Relaxed crystal structures

Li2AlCrO4 (R-3m), relaxed in r2SCAN+U:
{"group": "R-3m", "cell": {"a": 2.843, "c": 28.627}, "sites": [["Cr", "3a", 0, 0, 0], ["Al", "3b", 0, 0, 0.5], ["Li", "6c", 0, 0, 0.2489], ["O", "6c", 0, 0, 0.1315], ["O", "6c", 0, 0, 0.3722]]}

PdCrO2 (R-3m), relaxed in r2SCAN+U:
{"group": "R-3m", "cell": {"a": 2.93, "c": 18.144}, "sites": [["Pd", "3a", 0, 0, 0], ["Cr", "3b", 0, 0, 0.5], ["O", "6c", 0, 0, 0.1106]]}

LiBe2CrO4 (R-3m), relaxed in r2SCAN+U:
{"group": "R-3m", "cell": {"a": 2.788, "c": 27.964}, "sites": [["Cr", "3a", 0, 0, 0], ["Li", "3b", 0, 0, 0.5], ["Be", "6c", 0, 0, 0.2359], ["O", "6c", 0, 0, 0.2939], ["O", "6c", 0, 0, 0.1174]]}

LiBe2CrO4 (R3m), relaxed in r2SCAN+U:
{"group": "R3m", "cell": {"a": 2.791, "c": 27.75}, "sites": [["Cr", "3a", 0, 0, 0], ["O", "3a", 0, 0, 0.7061], ["Be", "3a", 0, 0, 0.7651], ["O", "3a", 0, 0, 0.1165], ["Be", "3a", 0, 0, 0.1755], ["O", "3a", 0, 0, 0.8622], ["Li", "3a", 0, 0, 0.5793], ["O", "3a", 0, 0, 0.2923]]}

LiBe2CrO4 (P3m1), relaxed in r2SCAN+U:
{"group": "P3m1", "cell": {"a": 2.806, "c": 9.495}, "sites": [["Cr", "1a", 0, 0, 0], ["O", "1b", "1/3", "2/3", 0.1119], ["Be", "1b", "1/3", "2/3", 0.2903], ["O", "1a", 0, 0, 0.3359], ["Be", "1a", 0, 0, 0.5138], ["O", "1b", "1/3", "2/3", 0.5631], ["Li", "1b", "1/3", "2/3", 0.7555], ["O", "1c", "2/3", "1/3", 0.8769]]}

LiBe2CrO4 (P3m1), relaxed in r2SCAN+U:
{"group": "P3m1", "cell": {"a": 2.787, "c": 9.27}, "sites": [["Cr", "1a", 0, 0, 0], ["O", "1b", "1/3", "2/3", 0.1186], ["Be", "1b", "1/3", "2/3", 0.2942], ["O", "1c", "2/3", "1/3", 0.3498], ["Be", "1c", "2/3", "1/3", 0.5269], ["O", "1a", 0, 0, 0.5874], ["Li", "1b", "1/3", "2/3", 0.7373], ["O", "1c", "2/3", "1/3", 0.8772]]}

Na2CrMoO4 (R-3m), relaxed in r2SCAN+U:
{"group": "R-3m", "cell": {"a": 3.061, "c": 32.269}, "sites": [["Cr", "3a", 0, 0, 0], ["Mo", "3b", 0, 0, 0.5], ["Na", "6c", 0, 0, 0.2525], ["O", "6c", 0, 0, 0.1292], ["O", "6c", 0, 0, 0.3651]]}

Li2AlCrO4 (Pc), relaxed in r2SCAN+U:
{"group": "Pc", "cell": {"a": 9.785, "b": 2.814, "c": 4.951, "beta": 93.26}, "sites": [["Li", "2a", 0, 0.2475, 0], ["Li", "2a", 0.493, 0.2478, 0.5607], ["Al", "2a", 0.2556, 0.25, 0.8667], ["Cr", "2a", 0.7543, 0.2604, 0.6138], ["O", "2a", 0.1542, 0.2502, 0.5259], ["O", "2a", 0.3611, 0.2501, 0.2143], ["O", "2a", 0.6404, 0.2416, 0.9311], ["O", "2a", 0.8699, 0.2418, 0.2954]]}

LiAlO2 (Cmc21), no spin, relaxed in r2SCAN+U:
{"group": "Cmc2_1", "cell": {"a": 2.775, "b": 4.881, "c": 9.682}, "sites": [["Li", "4a", 0, 0.2448, 0], ["Al", "4a", 0, 0.1058, 0.2588], ["O", "4a", 0, 0.2238, 0.6558], ["O", "4a", 0, 0.4413, 0.3664]]}

Li2AlCrO4 (R-3m), relaxed in r2SCAN+U:
{"group": "R-3m", "cell": {"a": 2.827, "c": 29.208}, "sites": [["Cr", "3a", 0, 0, 0], ["Al", "3b", 0, 0, 0.5], ["Li", "6c", 0, 0, 0.0862], ["O", "6c", 0, 0, 0.2013], ["O", "6c", 0, 0, 0.3721]]}

Li2CoCrO4 (R-3m), relaxed in r2SCAN+U:
{"group": "R-3m", "cell": {"a": 2.834, "c": 28.993}, "sites": [["Cr", "3a", 0, 0, 0], ["Co", "3b", 0, 0, 0.5], ["Li", "6c", 0, 0, 0.0868], ["O", "6c", 0, 0, 0.2017], ["O", "6c", 0, 0, 0.3723]]}

Li2AlCrO4 (R-3m), relaxed in HSE06:
{"group": "R-3m", "cell": {"a": 2.823, "c": 29.176}, "sites": [["Cr", "3a", 0, 0, 0], ["Al", "3b", 0, 0, 0.5], ["Li", "6c", 0, 0, 0.0861], ["O", "6c", 0, 0, 0.2012], ["O", "6c", 0, 0, 0.3717]]}
